Relaxed structures: Fm-3m HfO2(110) on Fm-3m PbSe(110)

3 cells of HfO2(110) on 2 of PbSe(110), with [1-1-2] along [001]; the film is strained by −0.4% and −0.4% in the plane and +0.5% along its normal. The learned potential PET-MAD placed the film on the substrate, for up to three pairs of terminations. DFT then relaxed up to 6 Å on each side of the interface, with the rest of the substrate held and the rest of the film rigid, and the same atoms of each slab alone.

The interface (33 Hf, 66 O, 22 Pb and 22 Se atoms), relaxed in r2SCAN+rVV10:
143
Lattice="0 6.145 0 -8.6904 0 0 0 0 56" pbc="T T F"
Pb -8.689 0.197 6.913
Pb -4.343 0.197 6.913
Se -4.348 2.986 6.876
Se -0.003 2.986 6.876
Pb -6.521 3.083 8.819
Pb -2.175 3.083 8.819
Se -6.516 6.138 8.843
Se -2.171 6.138 8.843
Pb -8.689 0.026 11.227
Pb -4.344 0.026 11.227
Se -8.688 3.039 11.228
Se -4.343 3.039 11.228
Se -6.518 0 13.309
Se -2.173 0 13.309
Pb -6.518 3.072 13.309
Pb -2.173 3.072 13.309
Pb -4.345 0 15.482
Pb 0 0 15.482
Se -4.345 3.072 15.482
Se 0 3.072 15.482
Se -6.518 0 17.654
Se -2.173 0 17.654
Pb -6.518 3.072 17.654
Pb -2.173 3.072 17.654
Pb -4.345 0 19.827
Pb 0 0 19.827
Se -4.345 3.072 19.827
Se 0 3.072 19.827
Se -6.518 0 21.999
Se -2.173 0 21.999
Pb -6.518 3.072 21.999
Pb -2.173 3.072 21.999
Pb -8.632 0.031 24.204
Se -4.468 3.047 24.225
Se -8.673 3.087 24.197
Pb -4.393 6.139 24.15
Se -2.118 6.086 26.195
Pb -2.26 3.186 26.286
Se -6.506 0.025 26.463
Pb -6.545 3.039 26.452
Pb -0.077 5.917 28.252
Se -4.359 3.612 28.521
Se -0.333 2.618 28.568
Pb -3.394 1.084 29.08
O -4.669 0.168 30.698
O -0.088 0.235 31.006
O -1.695 4.268 31.131
O -2.938 2.147 31.165
Hf -3.872 4.301 31.195
O -7.328 2.216 31.331
Hf -0.758 2.287 31.288
O -5.976 4.403 31.277
Hf -6.634 0.252 31.413
Hf -0.929 5.326 32.673
O -3.169 5.461 32.802
O -4.446 3.312 32.933
O -0.149 3.343 32.944
Hf -6.627 3.37 32.884
O -5.755 1.159 32.999
O -1.448 1.21 33.021
Hf -3.604 1.385 33.023
O -7.477 5.416 33.044
O -7.216 2.479 34.736
O -2.873 2.47 34.715
O -1.491 4.614 34.683
Hf -6.594 0.32 34.821
O -4.261 0.405 34.817
Hf -0.722 2.352 34.806
O -5.776 4.528 34.75
Hf -3.661 4.484 34.787
O -8.629 0.482 34.952
O -5.85 1.346 36.568
Hf -3.676 1.349 36.569
O -1.5 1.352 36.568
Hf -6.573 3.398 36.569
O -4.397 3.4 36.568
O -0.057 3.394 36.568
O -7.294 5.449 36.568
O -2.954 5.443 36.568
Hf -0.779 5.446 36.569
Hf -6.573 0.325 38.359
O -4.397 0.328 38.359
O -0.057 0.322 38.359
O -7.294 2.376 38.359
O -2.954 2.37 38.359
Hf -0.779 2.374 38.359
O -5.85 4.419 38.359
Hf -3.676 4.422 38.359
O -1.5 4.424 38.359
O -5.85 1.346 40.15
Hf -3.676 1.349 40.15
O -1.5 1.352 40.15
Hf -6.573 3.398 40.15
O -4.397 3.4 40.15
O -0.057 3.394 40.15
O -7.294 5.449 40.15
O -2.954 5.443 40.15
Hf -0.779 5.446 40.15
Hf -6.573 0.325 41.941
O -4.397 0.328 41.94
O -0.057 0.322 41.94
O -7.294 2.376 41.94
O -2.954 2.37 41.94
Hf -0.779 2.374 41.941
O -5.85 4.419 41.94
Hf -3.676 4.422 41.941
O -1.5 4.424 41.94
O -5.85 1.346 43.731
Hf -3.676 1.349 43.731
O -1.5 1.352 43.731
Hf -6.573 3.398 43.731
O -4.397 3.4 43.731
O -0.057 3.394 43.731
O -7.294 5.449 43.731
O -2.954 5.443 43.731
Hf -0.779 5.446 43.731
Hf -6.574 0.33 45.452
O -4.385 0.343 45.525
O -0.044 0.339 45.522
O -7.282 2.391 45.525
O -2.941 2.388 45.522
Hf -0.78 2.378 45.452
O -5.838 4.436 45.522
Hf -3.677 4.426 45.452
O -1.488 4.44 45.525
O -5.854 1.339 47.309
O -1.516 1.329 47.312
O -4.412 3.377 47.312
O -0.06 3.387 47.309
O -7.309 5.425 47.312
O -2.957 5.436 47.309
Hf -3.679 1.341 47.482
Hf -6.576 3.39 47.482
Hf -0.782 5.438 47.482
Hf -6.579 0.317 48.887
Hf -0.786 2.365 48.887
Hf -3.683 4.413 48.887
O -4.426 0.287 49.139
O -0.03 0.356 49.148
O -7.322 2.335 49.139
O -2.927 2.404 49.148
O -1.529 4.384 49.139
O -5.824 4.452 49.148

The strained slab of Fm-3m HfO2(110) alone (33 Hf and 66 O atoms), relaxed in r2SCAN+rVV10:
99
Lattice="0 6.145 0 -8.6904 0 0 0 0 32" pbc="T T F"
O -0.224 0.098 6.947
O -3.12 2.146 6.947
O -6.017 4.194 6.947
O -4.626 0.016 7.007
O -7.523 2.064 7.008
O -1.73 4.112 7.007
Hf -6.81 0 7.271
Hf -1.016 2.049 7.271
Hf -3.913 4.097 7.271
Hf -3.884 1.066 8.582
Hf -6.78 3.114 8.582
Hf -0.987 5.163 8.582
O -6.098 1.008 8.847
O -1.767 0.987 8.82
O -4.664 3.035 8.82
O -0.304 3.056 8.847
O -7.561 5.083 8.82
O -3.201 5.104 8.847
O -4.256 0.54 10.637
O -7.152 2.588 10.637
O -1.359 4.637 10.637
Hf -6.559 0.356 10.8
O -8.599 0.544 10.769
Hf -0.766 2.404 10.8
O -2.805 2.592 10.769
Hf -3.663 4.452 10.8
O -5.702 4.641 10.769
O -5.853 1.354 12.497
Hf -3.679 1.357 12.497
O -1.503 1.36 12.497
Hf -6.576 3.406 12.497
O -4.4 3.408 12.497
O -0.06 3.403 12.497
O -7.297 5.457 12.497
O -2.956 5.451 12.497
Hf -0.782 5.454 12.497
Hf -6.576 0.333 14.288
O -4.4 0.336 14.288
O -0.06 0.33 14.288
O -7.297 2.384 14.288
O -2.956 2.378 14.288
Hf -0.782 2.382 14.288
O -5.853 4.427 14.288
Hf -3.679 4.43 14.288
O -1.503 4.432 14.288
O -5.853 1.354 16.078
Hf -3.679 1.357 16.079
O -1.503 1.36 16.078
Hf -6.576 3.406 16.079
O -4.4 3.408 16.078
O -0.06 3.403 16.078
O -7.297 5.457 16.078
O -2.956 5.451 16.078
Hf -0.782 5.454 16.079
Hf -6.576 0.333 17.87
O -4.4 0.336 17.869
O -0.06 0.33 17.869
O -7.297 2.384 17.869
O -2.956 2.378 17.869
Hf -0.782 2.382 17.87
O -5.853 4.427 17.869
Hf -3.679 4.43 17.87
O -1.503 4.432 17.869
O -5.853 1.354 19.66
Hf -3.679 1.357 19.66
O -1.503 1.36 19.66
Hf -6.576 3.406 19.66
O -4.4 3.408 19.66
O -0.06 3.403 19.66
O -7.297 5.457 19.66
O -2.956 5.451 19.66
Hf -0.782 5.454 19.66
Hf -6.577 0.338 21.381
Hf -0.783 2.386 21.381
Hf -3.68 4.434 21.381
O -0.047 0.347 21.451
O -4.388 0.351 21.454
O -7.285 2.399 21.454
O -2.944 2.396 21.451
O -5.841 4.444 21.451
O -1.491 4.448 21.454
O -5.857 1.347 23.238
O -1.518 1.337 23.241
O -4.415 3.385 23.241
O -0.063 3.395 23.238
O -7.312 5.433 23.241
O -2.96 5.444 23.238
Hf -3.682 1.349 23.411
Hf -6.579 3.398 23.411
Hf -0.785 5.446 23.411
Hf -6.582 0.325 24.816
Hf -0.789 2.373 24.816
Hf -3.686 4.421 24.816
O -4.429 0.295 25.068
O -0.033 0.364 25.076
O -7.325 2.343 25.068
O -2.93 2.412 25.076
O -1.532 4.392 25.068
O -5.827 4.46 25.076
